Relaxed structures: Cd0.1875Zn0.8125O/Cd0.25Zn0.75O on Cd0.1875Zn0.8125O(0001)

Each layer is strained to the substrate's lattice, and an alloy is one quasirandom cell.

A superlattice of the two layers (12 Cd, 48 O and 36 Zn atoms), relaxed in r2SCAN:
96
Lattice="6.594 0 0 -3.297 5.7106 0 0 0 32.1606" pbc="T T T"
O 1.661 0.761 0.467
O 4.899 0.757 0.452
O 3.28 3.926 0.556
O -0.016 3.842 0.845
Cd 3.285 1.887 1.308
Zn -1.675 4.736 1.315
Zn 1.642 4.739 1.315
Cd -0.021 1.751 1.374
O -1.56 4.858 3.286
O 1.544 4.861 3.284
O 3.294 1.78 3.481
O -0.004 1.904 3.576
Zn -0.007 3.853 3.969
Zn 1.648 0.938 4.099
Zn 4.94 0.94 4.102
Cd 3.288 3.852 4.075
O 0 3.832 5.969
O 1.655 0.949 6.072
O 4.939 0.949 6.074
O 3.297 3.813 6.241
Zn 0.001 1.936 6.606
Zn 3.296 1.891 6.71
Zn -1.612 4.761 6.677
Zn 1.612 4.76 6.678
O 0.004 1.944 8.585
O -1.627 4.764 8.632
O 1.634 4.763 8.632
O 3.301 1.926 8.682
Zn 1.629 0.961 9.186
Zn 4.974 0.961 9.183
Zn 3.301 3.855 9.219
Zn 0.004 3.819 9.253
O 1.603 0.855 11.122
O 4.996 0.853 11.118
O 0.003 3.921 11.214
O 3.299 3.965 11.2
Cd 3.301 1.918 11.879
Zn -1.639 4.781 11.853
Zn 1.643 4.782 11.855
Cd 0 1.927 12.074
O -1.544 4.839 13.837
O 1.554 4.841 13.839
O 3.308 1.82 14.051
O 0.003 1.918 14.271
Zn 0.006 3.896 14.602
Zn 1.696 0.921 14.652
Zn 4.91 0.915 14.673
Cd 3.302 3.876 14.708
O 1.795 0.87 16.606
O 4.826 0.867 16.632
O 0.018 3.989 16.573
O 3.309 3.778 16.893
Cd 0.02 1.929 17.231
Zn -1.618 4.774 17.33
Zn 3.301 1.849 17.387
Zn 1.646 4.766 17.359
O -1.704 4.841 19.274
O 1.734 4.817 19.315
O 0.032 1.804 19.402
O 3.295 1.874 19.388
Zn 3.33 3.813 19.871
Zn 1.647 0.933 20.04
Zn 4.97 0.957 19.971
Cd -0.011 3.822 20.156
O 3.478 3.88 21.829
O 5.097 1.025 21.921
O 1.55 0.88 22.027
O -0.066 3.749 22.329
Cd 3.317 1.923 22.713
Zn 0.024 1.86 22.797
Zn -1.664 4.773 22.769
Cd 1.776 4.775 22.798
O -0.019 1.873 24.802
O -1.705 4.75 24.754
O 3.281 1.912 24.893
O 1.65 4.752 24.968
Zn 1.641 0.924 25.406
Zn -0.049 3.805 25.366
Zn 4.92 0.959 25.461
Zn 3.3 3.796 25.497
O -0.039 3.935 27.337
O 1.753 0.879 27.359
O 4.809 0.905 27.408
O 3.282 3.78 27.458
Zn 1.63 4.75 27.986
Zn -1.681 4.751 28.027
Cd 0 1.911 28.085
Zn 3.268 1.897 28.088
O -1.782 4.804 29.979
O 1.738 4.801 29.952
O 3.272 1.921 30.092
O -0.017 1.807 30.247
Zn 1.654 0.917 30.686
Zn 4.901 0.914 30.667
Zn 3.27 3.833 30.711
Cd -0.016 3.886 30.835

A superlattice of the two layers (11 Cd, 48 O and 37 Zn atoms), relaxed in r2SCAN:
96
Lattice="6.594 0 0 -3.297 5.7106 0 0 0 32.1606" pbc="T T T"
O -1.564 4.831 0.612
O -0.027 1.863 0.704
O 3.281 1.756 0.812
O 1.526 4.815 0.862
Zn -0.053 3.771 1.326
Zn 1.606 0.93 1.387
Zn 4.947 0.956 1.45
Cd 3.332 3.806 1.474
O -0.049 3.785 3.331
O 1.618 0.931 3.378
O 4.923 0.948 3.428
O 3.268 3.789 3.634
Zn -0.016 1.905 3.999
Zn 1.573 4.745 4.011
Zn -1.644 4.753 4.038
Zn 3.262 1.858 4.062
O -0.019 1.925 5.97
O 3.271 1.903 6.038
O 1.608 4.748 5.979
O -1.656 4.752 5.996
Zn 4.94 0.939 6.548
Zn 1.606 0.943 6.566
Zn -0.02 3.816 6.615
Zn 3.27 3.833 6.585
O 1.602 0.83 8.5
O 4.967 0.825 8.485
O -0.011 3.91 8.579
O 3.285 3.94 8.582
Zn -1.647 4.76 9.242
Zn 1.625 4.76 9.243
Cd 3.289 1.893 9.284
Cd -0.019 1.908 9.411
O -1.529 4.828 11.234
O 1.53 4.834 11.234
O 3.303 1.78 11.462
O 0 1.902 11.6
Zn 0.003 3.854 12.012
Cd 3.294 3.858 12.041
Zn 1.666 0.913 12.055
Zn 4.933 0.913 12.073
O 1.671 0.924 14.024
O 4.937 0.921 14.048
O 0.015 3.819 14.004
O 3.303 3.776 14.222
Zn 0.014 1.891 14.572
Zn 3.295 1.849 14.704
Zn -1.619 4.756 14.661
Zn 1.64 4.752 14.698
O 0.029 1.79 16.535
O -1.699 4.835 16.602
O 3.293 1.879 16.7
O 1.73 4.807 16.651
Zn 4.985 0.966 17.231
Zn 3.332 3.814 17.192
Zn 1.627 0.947 17.301
Cd -0.013 3.763 17.428
O 3.479 3.894 19.148
O 5.128 1.066 19.182
O 1.545 0.91 19.297
O -0.058 3.773 19.605
Cd 3.329 1.924 19.995
Zn 0.035 1.891 20.105
Zn -1.654 4.801 20.05
Cd 1.774 4.818 20.076
O -1.681 4.775 22.045
O -0.006 1.898 22.105
O 3.305 1.936 22.182
O 1.678 4.769 22.253
Zn 1.662 0.951 22.694
Zn -0.024 3.834 22.667
Zn 4.932 0.97 22.764
Zn 3.327 3.818 22.804
O 1.782 0.903 24.643
O -0.009 3.966 24.641
O 4.831 0.916 24.714
O 3.307 3.8 24.781
Zn -1.649 4.788 25.336
Zn 1.652 4.771 25.326
Cd 0.028 1.932 25.36
Zn 3.29 1.903 25.404
O -1.736 4.85 27.293
O 1.749 4.821 27.307
O 3.286 1.897 27.413
O 0.021 1.813 27.511
Zn 4.948 0.952 28.01
Zn 3.317 3.824 27.954
Zn 1.652 0.938 28.083
Cd -0.01 3.865 28.16
O 3.461 3.869 29.921
O 5.071 0.996 29.965
O 1.545 0.879 30.065
O -0.081 3.715 30.332
Zn 0.002 1.836 30.835
Cd 3.31 1.898 30.798
Zn -1.643 4.776 30.799
Cd 1.733 4.755 30.863
